Relaxed point defects in Zn2SnSiAs4 (I-4)

Each is one defect in a periodic cell, named by the atoms that it adds and removes. Nearby atoms may have rearranged, and its site needn't be the most stable one. Unless it was free, the lattice is the bulk crystal's, which may come from another functional.

As in place of one Sn atom (As25Si6Sn5Zn12, charge -1), relaxed in r2SCAN:
48
Lattice="2.8663 -8.599 -5.6779 2.8663 8.599 -5.6779 8.599 -2.8663 5.6779" pbc="T T T"
Zn 5.695 -2.838 -8.508
As 7.252 -4.256 -7.198
As 9.893 -1.461 -7.207
As 4.198 -1.409 -7.168
As 7.276 1.452 -7.236
As 4.174 4.257 -7.196
Sn 5.729 -5.743 -5.694
Zn 8.554 -2.858 -5.683
Zn 14.323 -2.877 -5.67
Zn 2.893 -2.845 -5.693
As 5.747 0.01 -5.664
Zn 8.554 2.807 -5.659
Zn 2.868 2.852 -5.665
As 7.216 -7.306 -4.223
As 4.283 -4.188 -4.19
As 9.985 -4.178 -4.189
As 12.911 -1.552 -4.18
As 4.239 1.533 -4.183
As 10.005 1.512 -4.17
As 7.156 4.162 -4.179
As 4.28 7.274 -4.18
As 7.187 -1.6 -4.146
Si 5.731 -8.57 -2.859
Zn 2.877 -5.738 -2.861
Zn 8.583 -5.746 -2.856
Zn 8.609 -0.066 -2.854
Zn 2.858 -0.01 -2.851
Si 5.677 2.852 -2.853
Zn 8.571 5.717 -2.857
Si 5.769 -2.905 -2.839
Si 11.46 -2.878 -2.841
Si 11.453 2.85 -2.84
As 7.061 1.405 -1.565
As 10.155 -7.138 -1.523
As 7.027 -4.392 -1.481
As 4.432 -1.43 -1.542
As 10.16 -1.426 -1.495
As 1.299 1.391 -1.514
As 10.138 4.319 -1.519
Zn 5.762 -0.007 -0.055
Sn 8.594 -8.612 -0.026
Sn 2.864 -2.868 -0.023
Sn 8.59 -2.897 -0.016
Sn 8.573 2.865 -0.005
As 10.048 -4.435 1.503
As 7.134 -1.337 1.487
As 10.047 1.323 1.499
Si 8.593 -0.012 2.829

As in place of one Sn atom (As65Si16Sn15Zn32, charge +1), relaxed in r2SCAN:
128
Lattice="0 -11.4653 -11.3558 -11.4653 0 -11.3558 11.4653 0 -11.3558" pbc="T T T"
As 1.483 -10.065 -29.83
Zn 2.854 -8.606 -28.377
As -1.415 -9.984 -26.951
As 4.278 -9.916 -26.888
As 1.466 -7.273 -26.885
Zn 2.863 -11.439 -25.558
Si 0.034 -8.62 -25.57
Zn -2.866 -5.728 -25.542
Zn 2.868 -5.731 -25.54
As -4.407 -10.058 -24.228
As 1.32 -10.066 -24.212
As 7.049 -10.059 -24.219
As -1.321 -7.171 -24.246
As 4.413 -7.147 -24.223
As 1.31 -4.326 -24.225
Sn -2.866 -8.603 -22.708
Sn 2.872 -8.6 -22.708
Zn -0.003 -5.738 -22.719
Zn 5.726 -5.737 -22.718
Sn -2.862 -2.865 -22.712
Sn 2.866 -2.881 -22.714
As -1.403 -10.15 -21.202
As 4.328 -10.157 -21.201
As -7.164 -10.145 -21.176
As 10.064 -10.144 -21.213
As 1.397 -7.057 -21.206
As 7.127 -7.05 -21.203
As -4.328 -7.043 -21.206
As -1.397 -4.401 -21.189
As 4.329 -4.422 -21.204
As 1.394 -1.324 -21.214
Si 8.612 -11.431 -19.859
Zn -5.726 -8.599 -19.865
Zn 0.001 -8.605 -19.863
Zn 5.722 -8.599 -19.872
Si -2.864 -5.729 -19.872
Si 2.865 -5.742 -19.882
Zn -5.74 -2.872 -19.866
Si 2.85 -0.042 -19.863
Zn 11.432 -8.61 -19.85
Zn 0.03 -2.86 -19.848
As -4.179 -10.01 -18.546
As 1.548 -10.011 -18.538
As 7.266 -10.005 -18.537
As -7.291 -7.205 -18.545
As -1.55 -7.19 -18.544
As 4.176 -7.197 -18.542
As 9.909 -7.178 -18.538
As -4.178 -4.264 -18.543
As 1.552 -4.293 -18.536
As 7.285 -4.277 -18.543
As 4.196 -1.468 -18.54
As -1.486 -1.407 -18.469
Zn 8.599 -8.604 -17.055
Zn 2.864 -2.867 -17.057
Zn -2.866 -8.6 -17.04
Zn 2.862 -8.604 -17.035
Sn -5.737 -5.733 -17.027
Sn 0 -5.746 -17.028
Sn 5.73 -5.736 -17.048
Sn 11.457 -5.723 -17.03
Zn -2.862 -2.864 -17.012
As -0.003 -0.002 -17.032
As 1.411 -1.486 -15.597
As -1.469 -9.917 -15.529
As 4.262 -9.92 -15.521
As -4.269 -7.287 -15.529
As 1.464 -7.291 -15.521
As 7.205 -7.287 -15.521
As -7.206 -4.182 -15.527
As -1.474 -4.199 -15.524
As 4.255 -4.184 -15.519
As 9.995 -4.178 -15.522
As -4.286 -1.554 -15.53
As 7.196 -1.551 -15.525
Si -5.731 -8.599 -14.198
Si -0.006 -8.607 -14.201
Si 5.731 -8.605 -14.202
Zn -2.879 -5.747 -14.179
Zn 2.861 -5.745 -14.183
Si -5.743 -2.872 -14.195
Si -0.038 -2.852 -14.214
Si 5.729 -2.865 -14.202
Zn -8.605 -0.009 -14.187
Zn -2.866 -0.033 -14.202
Zn 8.599 0 -14.19
As 1.315 -10.058 -12.866
As 4.419 -7.151 -12.858
As -1.316 -7.147 -12.867
As -4.422 -4.327 -12.865
As 1.316 -4.299 -12.889
As 7.044 -4.319 -12.86
As -7.057 -1.413 -12.86
As -1.326 -1.408 -12.856
As 4.404 -1.412 -12.872
As 10.146 -1.41 -12.867
Sn -2.875 -8.592 -11.359
Sn 2.857 -8.603 -11.355
Zn -0.005 -5.731 -11.365
Zn 5.73 -5.733 -11.359
Sn -2.881 -2.871 -11.352
Sn 2.859 -2.865 -11.353
Zn -5.741 0.001 -11.354
Zn -0.005 -0.004 -11.351
Zn 5.735 -0.004 -11.353
As -1.406 -4.414 -9.852
As 4.323 -4.423 -9.851
As 1.392 -7.066 -9.835
As -4.334 -1.313 -9.845
As 1.395 -1.32 -9.844
As 7.161 -1.322 -9.818
Si -2.872 -5.732 -8.528
Si 2.86 -5.74 -8.519
Zn -5.725 -2.878 -8.52
Zn -0.006 -2.871 -8.507
Si -2.864 -0.005 -8.519
Si 2.858 -0.002 -8.519
As 1.546 -4.281 -7.188
As -1.551 -1.459 -7.184
As 4.176 -1.461 -7.192
Zn -2.869 -2.865 -5.682
Zn 2.86 -2.868 -5.685
Sn -5.724 0.001 -5.681
Sn -0.003 -0.002 -5.676
Sn 5.716 -0.005 -5.678
As 1.463 -1.552 -4.174
Si -0.001 -2.864 -2.845
Zn -0.004 0 -0.012

As in place of one Sn atom (As65Si16Sn15Zn32, atomic moments summing to 0.6 μB), relaxed in r2SCAN:
128
Lattice="0 -11.4653 -11.3558 -11.4653 0 -11.3558 11.4653 0 -11.3558" pbc="T T T"
Zn -0.012 -8.613 -31.207
As 1.533 -10.016 -29.869
Zn -2.848 -8.62 -28.396
Zn 2.857 -8.608 -28.379
As -1.423 -9.965 -26.91
As 4.27 -9.918 -26.878
As 1.461 -7.28 -26.878
Si -5.728 -8.602 -25.556
Si 0.004 -8.615 -25.565
Zn 2.854 -11.459 -25.549
Zn -2.868 -5.734 -25.54
Zn 2.864 -5.734 -25.54
As -4.398 -10.057 -24.232
As 1.315 -10.055 -24.213
As 7.048 -10.056 -24.219
As -1.316 -7.155 -24.228
As 4.412 -7.147 -24.22
As 1.316 -4.319 -24.219
Zn -5.728 -11.463 -22.724
Sn -8.599 -8.599 -22.706
Sn -2.867 -8.597 -22.707
Sn 2.863 -8.599 -22.707
Sn 8.596 -8.602 -22.707
Zn -0.006 -5.728 -22.717
Sn -2.867 -2.863 -22.704
Sn 2.861 -2.863 -22.706
As 4.327 -10.152 -21.203
As 10.06 -10.154 -21.199
As -7.13 -10.146 -21.203
As -1.403 -10.149 -21.203
As -4.328 -7.041 -21.198
As 1.396 -7.047 -21.204
As 7.129 -7.049 -21.205
As -1.395 -4.404 -21.194
As 4.326 -4.417 -21.205
As 1.4 -1.305 -21.199
Si -8.605 -11.454 -19.869
Zn -5.73 -8.597 -19.863
Zn 0 -8.601 -19.864
Zn 5.73 -8.603 -19.867
Si -8.603 -5.742 -19.872
Si -2.861 -5.723 -19.871
Si 2.863 -5.735 -19.877
Zn -5.732 -2.87 -19.861
Zn 5.727 -2.865 -19.868
Si -2.862 -0.006 -19.866
Zn 0.012 -2.847 -19.848
As -4.182 -10.01 -18.541
As 1.549 -10.011 -18.54
As 7.28 -10.012 -18.542
As -7.291 -7.203 -18.537
As -1.549 -7.188 -18.541
As 4.181 -7.192 -18.543
As 9.912 -7.186 -18.54
As -4.169 -4.26 -18.535
As 1.55 -4.28 -18.538
As 7.279 -4.274 -18.544
As 4.179 -1.452 -18.543
As -1.531 -1.434 -18.505
Zn -2.868 -8.597 -17.037
Zn 2.865 -8.601 -17.037
Sn -5.732 -5.731 -17.04
Sn -0.001 -5.735 -17.029
Sn 5.73 -5.733 -17.037
Sn 11.462 -5.732 -17.03
Zn -2.853 -2.852 -17.02
Zn 2.845 -2.844 -17.038
As 0.004 -0.002 -17.042
As -1.466 -9.915 -15.525
As 4.267 -9.916 -15.523
As -4.272 -7.283 -15.527
As 1.465 -7.284 -15.523
As 7.206 -7.29 -15.53
As -7.201 -4.187 -15.525
As -1.466 -4.189 -15.518
As 4.258 -4.175 -15.528
As 9.996 -4.181 -15.524
As -4.277 -1.552 -15.523
As 1.422 -1.509 -15.542
As 7.195 -1.549 -15.525
Si -5.733 -8.6 -14.199
Si -0.001 -8.602 -14.198
Zn -2.872 -5.741 -14.184
Zn 2.869 -5.736 -14.184
Si -5.74 -2.872 -14.198
Si -0.005 -2.86 -14.204
Si 5.729 -2.866 -14.199
Zn -8.601 -0.004 -14.186
Zn -2.848 -0.02 -14.201
Zn 8.599 0 -14.187
As 1.317 -10.055 -12.861
As -1.319 -7.148 -12.862
As 4.421 -7.147 -12.861
As -4.419 -4.324 -12.864
As 1.316 -4.32 -12.868
As 7.048 -4.319 -12.86
As -7.052 -1.413 -12.862
As -1.317 -1.417 -12.855
As 4.403 -1.414 -12.869
As 10.147 -1.411 -12.862
Zn -0.003 -11.463 -11.36
Zn -5.738 -5.733 -11.363
Zn 0 -5.738 -11.359
Zn 5.733 -5.731 -11.357
Sn -2.871 -2.87 -11.351
Sn 2.864 -2.873 -11.35
Zn -0.002 -0.002 -11.357
Zn 5.727 -0.002 -11.363
As 1.395 -7.058 -9.839
As -1.403 -4.42 -9.848
As 4.329 -4.422 -9.841
As -4.333 -1.315 -9.847
As 1.4 -1.319 -9.846
As 7.13 -1.317 -9.842
Si -2.871 -5.733 -8.522
Zn -0.001 -2.871 -8.508
Si -2.867 -0.002 -8.52
Si 2.864 -0.003 -8.519
As 1.549 -4.28 -7.184
As -1.55 -1.457 -7.185
As 4.181 -1.458 -7.185
Zn -2.869 -2.865 -5.682
Zn 2.865 -2.869 -5.681
Sn -5.734 -0.001 -5.678
Sn -0.002 -0.001 -5.675
Sn 5.729 -0.001 -5.676
As 1.462 -1.551 -4.17
Si -0.003 -2.866 -2.843

As in place of one Sn atom (As25Si6Sn5Zn12, charge +1), relaxed in HSE06:
48
Lattice="2.8663 -8.599 -5.6779 2.8663 8.599 -5.6779 8.599 -2.8663 5.6779" pbc="T T T"
Zn 5.771 -2.858 -8.491
Si 8.579 -0.038 -8.488
Zn 5.687 2.842 -8.498
As 7.303 -4.329 -7.202
As 9.941 -1.448 -7.184
As 4.169 4.288 -7.191
As 4.253 -1.392 -7.107
As 7.208 1.384 -7.118
Sn 5.736 -5.747 -5.679
Zn 8.621 -2.87 -5.695
As 5.732 0 -5.684
Zn 8.584 2.866 -5.677
Sn 5.722 5.727 -5.684
Zn 2.886 -2.871 -5.637
As 7.107 -1.494 -4.266
As 4.352 1.468 -4.253
As 4.281 -4.228 -4.151
As 12.921 -1.552 -4.192
As 10.028 1.558 -4.188
As 7.186 4.195 -4.179
As 4.282 7.272 -4.173
As 7.145 -7.281 -4.127
As 10.045 -4.187 -4.14
Si 5.692 -2.851 -2.853
Zn 2.876 -0.041 -2.873
Zn 8.573 0.029 -2.882
Si 5.778 2.839 -2.857
Zn 8.605 -5.741 -2.84
Si 11.486 -2.83 -2.818
As 7.03 -4.305 -1.551
As 10.183 -7.134 -1.517
As 4.407 -1.412 -1.502
As 10.105 -1.412 -1.537
As 1.35 1.409 -1.54
As 7.047 1.4 -1.491
As 10.148 4.317 -1.516
Sn 8.62 -8.576 -0.007
Sn 8.572 -2.872 -0.009
Zn 0.019 -0.004 -0.018
Zn 5.713 -0.001 0.036
Zn 11.457 -0.01 -0.016
Sn 8.611 2.867 -0.003
As 10.027 -4.416 1.489
As 7.166 -1.31 1.513
As 10.072 1.334 1.526
Si 8.594 -5.725 2.839
Zn 5.746 -2.863 2.83
Si 8.622 0.004 2.841

As in place of one Sn atom (As25Si6Sn5Zn12, atomic moments summing to 0.5 μB), relaxed in HSE06:
48
Lattice="2.8663 -8.599 -5.6779 2.8663 8.599 -5.6779 8.599 -2.8663 5.6779" pbc="T T T"
Zn 5.739 -2.843 -8.495
Si 8.594 0.001 -8.51
Zn 5.717 2.851 -8.516
As 7.282 -4.296 -7.194
As 9.92 -1.444 -7.191
As 7.245 1.414 -7.175
As 4.178 4.286 -7.191
As 4.228 -1.392 -7.135
Sn 5.734 -5.738 -5.681
Zn 2.895 -2.859 -5.661
Zn 8.595 -2.862 -5.681
As 5.741 0.008 -5.671
Zn 8.578 2.84 -5.671
Zn 2.868 2.86 -5.678
As 7.177 -7.286 -4.172
As 4.292 -4.206 -4.16
As 10.03 -4.18 -4.16
As 12.91 -1.551 -4.182
As 7.145 -1.545 -4.202
As 4.308 1.511 -4.214
As 10.026 1.54 -4.172
As 7.173 4.183 -4.177
As 4.293 7.278 -4.17
Zn 2.876 -0.019 -2.863
Zn 8.585 -0.01 -2.864
Si 5.732 2.853 -2.852
Zn 8.602 -5.739 -2.848
Si 5.737 -2.874 -2.841
Si 11.478 -2.853 -2.822
Si 11.463 2.867 -2.837
As 10.17 -7.141 -1.514
As 7.037 -4.335 -1.513
As 4.421 -1.427 -1.518
As 10.134 -1.42 -1.514
As 1.331 1.41 -1.523
As 7.051 1.413 -1.52
As 10.146 4.314 -1.514
Sn 8.608 -8.59 -0.01
Sn 2.865 -2.865 -0.007
Sn 8.588 -2.877 -0.009
Zn 0.009 -0.004 -0.001
Zn 5.737 -0.006 -0.001
Sn 8.597 2.869 -0.001
As 10.037 -4.421 1.498
As 7.164 -1.319 1.507
As 10.057 1.333 1.516
Zn 5.731 -2.866 2.829
Si 8.613 0.002 2.841

As in place of one Sn atom (As25Si6Sn5Zn12, charge -1), relaxed in HSE06:
48
Lattice="2.8663 -8.599 -5.6779 2.8663 8.599 -5.6779 8.599 -2.8663 5.6779" pbc="T T T"
Zn 5.695 -2.839 -8.506
As 7.252 -4.277 -7.201
As 4.211 -1.393 -7.155
As 9.892 -1.444 -7.209
As 7.265 1.429 -7.24
As 4.183 4.274 -7.201
Sn 5.722 -5.733 -5.685
Zn 2.898 -2.85 -5.694
Zn 8.552 -2.855 -5.685
As 5.748 0.016 -5.663
Zn 2.883 2.847 -5.67
Zn 8.557 2.792 -5.668
As 7.204 -7.299 -4.227
As 4.292 -4.186 -4.175
As 10 -4.166 -4.187
As 7.168 -1.586 -4.159
As 12.885 -1.56 -4.184
As 4.262 1.523 -4.185
As 10.011 1.505 -4.156
As 7.152 4.159 -4.184
As 4.29 7.276 -4.168
Si 5.735 -8.564 -2.864
Zn 2.87 -5.748 -2.869
Zn 8.586 -5.739 -2.865
Zn 2.86 -0.009 -2.855
Si 5.678 2.853 -2.861
Zn 8.571 5.721 -2.859
Si 5.779 -2.902 -2.844
Si 11.468 -2.886 -2.829
Zn 8.592 -0.064 -2.845
Si 11.457 2.85 -2.845
As 7.048 1.423 -1.555
As 10.15 -7.152 -1.526
As 7.026 -4.381 -1.482
As 4.427 -1.455 -1.547
As 10.16 -1.44 -1.498
As 1.299 1.404 -1.512
As 10.134 4.298 -1.523
Zn 5.755 -0.018 -0.052
Sn 8.594 -8.604 -0.024
Sn 2.863 -2.861 -0.01
Sn 8.587 -2.89 -0.016
Sn 8.572 2.867 0.004
Zn 11.454 5.716 0.008
As 10.037 -4.433 1.498
As 7.153 -1.332 1.496
As 10.042 1.319 1.49
Si 8.602 -0.004 2.829
